Relaxed surfaces of Dy3Ag6Sn5 (Immm)

Miller indices refer to the conventional cell with roughly a = 4.5 Å, b = 10.2 Å, c = 13.3 Å. A slab's termination, or an adsorbate's site, needn't be the most stable one. Unless it was free, the lattice is the bulk crystal's, which may come from another functional.

A (011) slab (12 Ag, 6 Dy and 10 Sn atoms), relaxed in r2SCAN+rVV10 with the first 11 atoms held:
28
Lattice="4.4534 0 0 2.2267 8.4128 0 0 0 30.5199" pbc="T T F"
Ag 2.227 1.551 12.372
Sn 4.453 7.158 12.98
Ag 4.453 4.353 13.587
Ag 2.227 5.963 14.497
Dy 4.453 0.763 14.569
Sn 2.227 3.171 14.67
Ag 4.453 7.224 15.849
Sn 2.227 1.425 16.887
Dy 4.453 3.936 17.069
Sn 2.227 6.447 17.251
Ag 4.453 0.648 18.289
Ag 2.227 5.287 8.481
Sn 2.227 7.985 8.488
Sn 4.453 3.827 8.685
Dy 2.227 1.628 9.237
Ag 4.453 6.781 9.773
Sn 4.453 2.745 11.335
Ag 2.227 8.269 11.336
Dy 2.227 5.08 11.432
Sn 2.227 4.716 19.445
Ag 2.227 1.899 19.605
Dy 4.453 7.093 19.582
Ag 4.453 3.611 20.476
Sn 4.453 0.821 21.316
Ag 2.227 6.285 21.809
Dy 2.227 2.968 22.474
Ag 4.453 7.936 22.472
Sn 4.453 5.106 22.991

A (011) slab (24 Ag, 12 Dy and 20 Sn atoms), relaxed in r2SCAN+rVV10:
56
Lattice="8.7025 0 0 -2.279 8.6103 0 0 0 31.6988" pbc="T T F"
Sn 4.351 3.437 8.046
Ag 1.594 2.701 8.586
Sn 0.812 0.146 8.874
Sn -0.261 4.601 8.921
Ag 0.754 7.131 8.869
Ag 3.674 1.1 9.345
Ag 2.605 5.174 9.294
Dy 6.822 1.926 9.395
Dy 5.685 5.993 9.391
Ag 3.282 7.781 10.237
Ag 4.546 3.511 10.935
Sn 5.888 8.465 11.432
Sn 7.287 4.231 11.57
Dy 1.414 2.638 11.682
Dy 0.185 7.004 11.777
Sn 4.377 1.02 12.015
Sn 3.106 5.565 11.999
Ag 6.901 1.839 12.925
Ag 5.704 6.096 12.898
Sn 2.632 0.715 14.196
Sn 1.502 4.987 14.235
Ag 6.359 8.567 14.222
Dy 4.382 3.47 14.255
Dy 3.264 7.765 14.337
Ag 7.454 4.298 14.382
Ag 0.864 2.528 15.184
Ag -0.213 6.858 15.198
Sn 6.907 1.802 15.848
Sn 5.793 6.167 15.851
Ag 4.211 1.111 16.5
Ag 3.134 5.44 16.514
Ag 5.247 3.671 17.317
Dy 0.734 0.204 17.362
Dy -0.384 4.499 17.444
Sn 2.496 2.981 17.464
Sn 1.366 7.253 17.503
Ag 4.062 8.012 17.477
Ag 6.997 1.872 18.801
Ag 5.8 6.129 18.774
Sn 0.892 2.403 19.7
Sn -0.379 6.948 19.684
Dy 3.813 0.964 19.922
Dy 2.584 5.331 20.017
Sn 5.413 3.737 20.129
Sn 4.534 8.114 20.267
Ag -0.548 4.457 20.764
Ag 0.716 0.188 21.462
Dy 7.015 1.975 22.308
Dy 5.878 6.043 22.303
Ag 1.393 2.795 22.405
Ag 0.324 6.869 22.354
Ag 3.244 0.838 22.83
Sn 4.259 3.368 22.778
Sn 3.186 7.822 22.825
Ag 2.404 5.267 23.113
Sn -0.353 4.531 23.653

A (031) slab (48 Ag, 24 Dy and 40 Sn atoms), relaxed in r2SCAN+rVV10 with the first 42 atoms held:
112
Lattice="4.4534 0 0 0 40.9927 0 0 0 28.7733" pbc="T T F"
Ag 2.227 7.597 11.956
Ag 0 28.093 11.956
Dy 0 16.689 12.055
Dy 2.227 37.186 12.055
Sn 0 3.41 12.492
Sn 2.227 23.907 12.492
Sn 2.227 19.174 12.708
Sn 0 39.67 12.708
Sn 2.227 14.441 12.924
Sn 0 34.937 12.924
Dy 2.227 1.162 13.36
Dy 0 21.658 13.36
Ag 0 10.254 13.46
Ag 2.227 30.751 13.46
Sn 0 7.444 13.551
Sn 2.227 27.94 13.551
Ag 2.227 11.951 14.197
Ag 0 32.447 14.197
Dy 2.227 5.069 14.387
Ag 0 13.79 14.389
Ag 2.227 16.844 14.385
Dy 0 25.565 14.387
Ag 2.227 34.286 14.389
Ag 0 37.34 14.385
Ag 0 18.683 14.577
Ag 2.227 39.179 14.577
Sn 0 2.693 15.222
Sn 2.227 23.19 15.222
Ag 2.227 20.379 15.313
Ag 0 40.876 15.313
Dy 2.227 8.976 15.413
Dy 0 29.472 15.413
Sn 0 16.193 15.849
Sn 2.227 36.689 15.849
Sn 0 11.46 16.065
Sn 2.227 31.956 16.065
Sn 0 6.727 16.281
Sn 2.227 27.223 16.281
Dy 2.227 13.944 16.718
Dy 0 34.44 16.718
Ag 2.227 2.54 16.817
Ag 0 23.037 16.817
Ag 2.227 32.224 8.227
Ag 0 11.554 8.319
Dy 0 40.631 8.297
Sn 2.227 38.319 8.364
Sn 2.227 10.102 8.532
Sn 0 17.349 8.597
Ag 0 33.668 8.568
Ag 0 14.495 8.749
Sn 0 30.813 8.654
Ag 2.227 35.415 8.677
Dy 0 3.902 9.019
Ag 2.227 12.904 8.958
Sn 2.227 1.679 9.1
Dy 2.227 24.366 9.073
Sn 0 26.738 9.348
Sn 2.227 6.22 9.364
Sn 0 22.182 9.377
Dy 2.227 29.134 10.049
Dy 0 8.596 10.073
Sn 2.227 15.383 10.116
Ag 2.227 18.162 10.084
Sn 0 35.754 10.244
Ag 0 38.442 10.167
Ag 0 19.699 10.704
Ag 2.227 40.191 10.693
Ag 2.227 21.51 10.948
Ag 0 1.095 10.988
Ag 2.227 3.906 11.082
Dy 2.227 33.271 11.111
Ag 0 24.508 11.156
Ag 0 5.848 11.293
Dy 0 12.686 11.288
Ag 2.227 26.381 11.293
Sn 2.227 10.457 11.58
Sn 0 30.975 11.64
Sn 2.227 40.651 17.133
Sn 0 20.176 17.193
Ag 0 4.252 17.48
Dy 2.227 17.947 17.486
Ag 2.227 24.785 17.48
Ag 2.227 6.126 17.618
Ag 0 26.727 17.692
Dy 0 38.355 17.662
Ag 0 9.123 17.826
Ag 2.227 29.538 17.786
Ag 2.227 10.934 18.07
Ag 0 31.435 18.08
Sn 2.227 35.872 18.529
Ag 2.227 33.184 18.606
Dy 0 1.5 18.725
Ag 0 12.472 18.689
Sn 0 15.25 18.658
Dy 2.227 22.038 18.7
Sn 2.227 3.896 19.425
Sn 2.227 8.452 19.397
Sn 0 24.414 19.409
Dy 0 6.268 19.7
Sn 0 28.954 19.673
Ag 0 17.73 19.815
Dy 2.227 26.731 19.755
Ag 2.227 16.138 20.025
Ag 0 36.212 20.096
Sn 2.227 40.813 20.119
Sn 2.227 13.284 20.176
Sn 0 20.532 20.241
Ag 2.227 37.958 20.205
Sn 0 33.307 20.409
Ag 2.227 19.079 20.454
Dy 2.227 30.995 20.476
Ag 0 39.402 20.546

A (010) slab (12 Ag, 6 Dy and 10 Sn atoms), relaxed in r2SCAN+rVV10:
28
Lattice="4.4534 0 0 0 13.216 0 0 0 24.9737" pbc="T T F"
Ag 0 1.772 7.978
Ag 0 11.444 7.978
Ag 2.227 0 8.108
Sn 0 4.567 8.18
Sn 0 8.649 8.18
Dy 2.227 6.608 9.807
Dy 2.227 2.483 10.041
Dy 2.227 10.733 10.041
Sn 0 0 10.254
Sn 0 4.541 11.026
Sn 0 8.675 11.026
Ag 2.227 0 12.084
Ag 0 1.993 12.303
Ag 0 11.223 12.303
Ag 2.227 4.615 12.67
Ag 2.227 8.601 12.67
Ag 0 6.608 12.89
Sn 2.227 2.067 13.948
Sn 2.227 11.149 13.948
Sn 2.227 6.608 14.719
Dy 0 4.125 14.932
Dy 0 9.091 14.932
Dy 0 0 15.167
Sn 2.227 2.041 16.794
Sn 2.227 11.175 16.794
Ag 0 6.608 16.866
Ag 2.227 4.836 16.995
Ag 2.227 8.38 16.995
